Relaxed surfaces of Ni21B6Sb2 (Fm-3m)

Miller indices refer to the conventional cell with roughly a = 10.6 Å. A slab's termination, or an adsorbate's site, needn't be the most stable one. Unless it was free, the lattice is the bulk crystal's, which may come from another functional.

A (111) slab (12 B, 42 Ni and 4 Sb atoms, net moment 3 μB), relaxed in r2SCAN:
58
Lattice="7.4191 0 0 -3.7095 6.4251 0 0 0 24.9937" pbc="T T F"
Ni 2.087 1.205 7.257
Ni 5.332 1.205 7.257
Ni 3.71 4.015 7.257
Ni 0 2.842 7.488
Ni -1.248 5.004 7.488
Ni 1.248 5.004 7.488
Sb 0 0 7.623
B 3.71 0.178 7.811
B 2.009 3.123 7.811
B 5.41 3.123 7.811
Ni 3.71 2.142 8.67
Ni 2.464 0.011 9.487
Ni 4.955 0.011 9.487
Ni 1.242 2.128 9.487
Ni 6.177 2.128 9.487
Ni 0 4.283 9.49
Ni 2.487 4.286 9.487
Ni 4.932 4.286 9.487
Ni 0 0 10.224
B 0 1.94 11.106
Sb 3.71 2.142 11.079
B -2.029 5.455 11.106
B 2.029 5.455 11.106
Ni -1.249 3.562 11.51
Ni 1.249 3.562 11.51
Ni 0 5.725 11.51
Ni 1.68 0.97 11.78
Ni 5.739 0.97 11.78
Ni 3.71 4.485 11.78
Ni 0 1.94 13.213
Ni -2.029 5.455 13.213
Ni 2.029 5.455 13.213
Ni 3.71 0.7 13.483
Ni 2.461 2.863 13.483
Ni 4.958 2.863 13.483
B 1.68 0.97 13.888
B 5.739 0.97 13.888
Sb 0 4.283 13.915
B 3.71 4.485 13.888
Ni 0 0 14.77
Ni -1.222 2.14 15.507
Ni 1.222 2.14 15.507
Ni 3.71 2.142 15.504
Ni -2.468 4.297 15.507
Ni 2.468 4.297 15.507
Ni -1.245 6.414 15.507
Ni 1.245 6.414 15.507
Ni 0 4.283 16.324
B -1.7 3.302 17.182
B 1.7 3.302 17.182
B 0 6.247 17.182
Sb 0 0 17.37
Ni 2.461 1.421 17.506
Ni 4.958 1.421 17.506
Ni 3.71 3.583 17.506
Ni 0 2.41 17.737
Ni -1.622 5.22 17.737
Ni 1.622 5.22 17.737

A (100) slab (12 B, 42 Ni and 4 Sb atoms, net moment 1.6 μB), relaxed in r2SCAN:
58
Lattice="7.4191 0 0 0 7.4191 0 0 0 25.2339" pbc="T T F"
Sb 3.71 0 7.54
B 0 0 7.979
Ni 1.391 1.294 8.234
Ni 6.028 1.294 8.234
Ni 1.391 6.125 8.234
Ni 6.028 6.125 8.234
Ni 3.71 2.184 8.832
Ni 1.781 3.71 8.774
Ni 5.638 3.71 8.774
Ni 3.71 5.235 8.832
Ni 0 0 9.977
Ni 2.521 0 10.021
Ni 4.898 0 10.021
B 2.021 2.04 9.98
B 5.398 2.04 9.98
Ni 0 2.492 9.969
Ni 0 4.927 9.969
B 2.021 5.379 9.98
B 5.398 5.379 9.98
Ni 3.71 1.977 11.241
Ni 2.016 3.71 11.201
Ni 5.403 3.71 11.201
Ni 3.71 5.442 11.241
Ni 1.248 1.255 11.744
Ni 6.171 1.255 11.744
Ni 1.248 6.164 11.744
Ni 6.171 6.164 11.744
B 3.71 3.71 12.402
Sb 0 3.71 12.579
Sb 3.71 0 12.655
B 0 0 12.832
Ni 2.461 2.455 13.49
Ni 4.958 2.455 13.49
Ni 2.461 4.964 13.49
Ni 4.958 4.964 13.49
Ni 1.694 0 14.033
Ni 5.725 0 14.033
Ni 0 1.733 13.992
Ni 0 5.686 13.992
Ni 1.188 3.71 15.212
Ni 6.231 3.71 15.212
Ni 3.71 1.217 15.265
B 1.689 1.669 15.254
B 5.73 1.669 15.254
Ni 3.71 3.71 15.257
B 1.689 5.75 15.254
B 5.73 5.75 15.254
Ni 3.71 6.202 15.265
Ni 0 1.525 16.402
Ni 0 5.894 16.402
Ni 1.928 0 16.46
Ni 5.491 0 16.46
Ni 2.319 2.416 17
Ni 5.1 2.416 17
Ni 2.319 5.003 17
Ni 5.1 5.003 17
B 3.71 3.71 17.255
Sb 0 3.71 17.694

A (110) slab (18 B, 63 Ni and 6 Sb atoms, net moment 8.5 μB), relaxed in r2SCAN:
87
Lattice="7.4191 0 0 0 10.4921 0 0 0 25.1322" pbc="T T F"
Ni 0 4.045 7.307
Ni 0 6.447 7.307
B 1.554 5.246 7.462
B 5.865 5.246 7.462
Ni 1.202 1.797 7.749
Ni 6.217 1.797 7.749
Ni 3.71 5.246 7.736
Ni 1.202 8.695 7.749
Ni 6.217 8.695 7.749
Sb 3.71 2.203 8.269
Sb 3.71 8.289 8.269
Ni 0 0 8.84
Ni 2.448 0 8.912
Ni 4.971 0 8.912
B 0 2.876 8.896
Ni 1.89 3.957 8.908
Ni 5.529 3.957 8.908
Ni 1.89 6.536 8.908
Ni 5.529 6.536 8.908
B 0 7.616 8.896
Ni 3.71 5.246 10.134
Ni 1.239 1.76 10.168
Ni 6.18 1.76 10.168
Ni 1.239 8.733 10.168
Ni 6.18 8.733 10.168
B 1.698 5.246 10.541
B 5.721 5.246 10.541
Ni 0 4.037 10.552
Ni 0 6.455 10.552
Ni 3.71 1.288 10.736
Ni 3.71 9.204 10.736
B 2.063 0 10.885
B 5.356 0 10.885
Ni 2.474 3.488 11.336
Ni 4.945 3.488 11.336
Ni 2.474 7.004 11.336
Ni 4.945 7.004 11.336
Ni 0 0 11.374
Ni 2.047 1.215 12.566
Ni 5.372 1.215 12.566
B 3.71 2.382 12.566
Sb 0 2.607 12.566
Ni 1.211 5.246 12.566
Ni 3.71 5.246 12.566
Ni 6.208 5.246 12.566
Sb 0 7.885 12.566
B 3.71 8.11 12.566
Ni 2.047 9.277 12.566
Ni 5.372 9.277 12.566
Ni 0 0 13.758
Ni 2.474 3.488 13.796
Ni 4.945 3.488 13.796
Ni 2.474 7.004 13.796
Ni 4.945 7.004 13.796
B 2.063 0 14.247
B 5.356 0 14.247
Ni 3.71 1.288 14.396
Ni 3.71 9.204 14.396
Ni 0 4.037 14.581
B 1.698 5.246 14.591
B 5.721 5.246 14.591
Ni 0 6.455 14.581
Ni 1.239 1.76 14.964
Ni 6.18 1.76 14.964
Ni 3.71 5.246 14.998
Ni 1.239 8.733 14.964
Ni 6.18 8.733 14.964
Ni 2.448 0 16.22
Ni 4.971 0 16.22
B 0 2.876 16.237
Ni 1.89 3.957 16.224
Ni 5.529 3.957 16.224
Ni 1.89 6.536 16.224
Ni 5.529 6.536 16.224
B 0 7.616 16.237
Ni 0 0 16.292
Sb 3.71 2.203 16.863
Sb 3.71 8.289 16.863
Ni 1.202 1.797 17.383
Ni 6.217 1.797 17.383
Ni 3.71 5.246 17.396
Ni 1.202 8.695 17.383
Ni 6.217 8.695 17.383
B 1.554 5.246 17.671
B 5.865 5.246 17.671
Ni 0 4.045 17.825
Ni 0 6.447 17.825
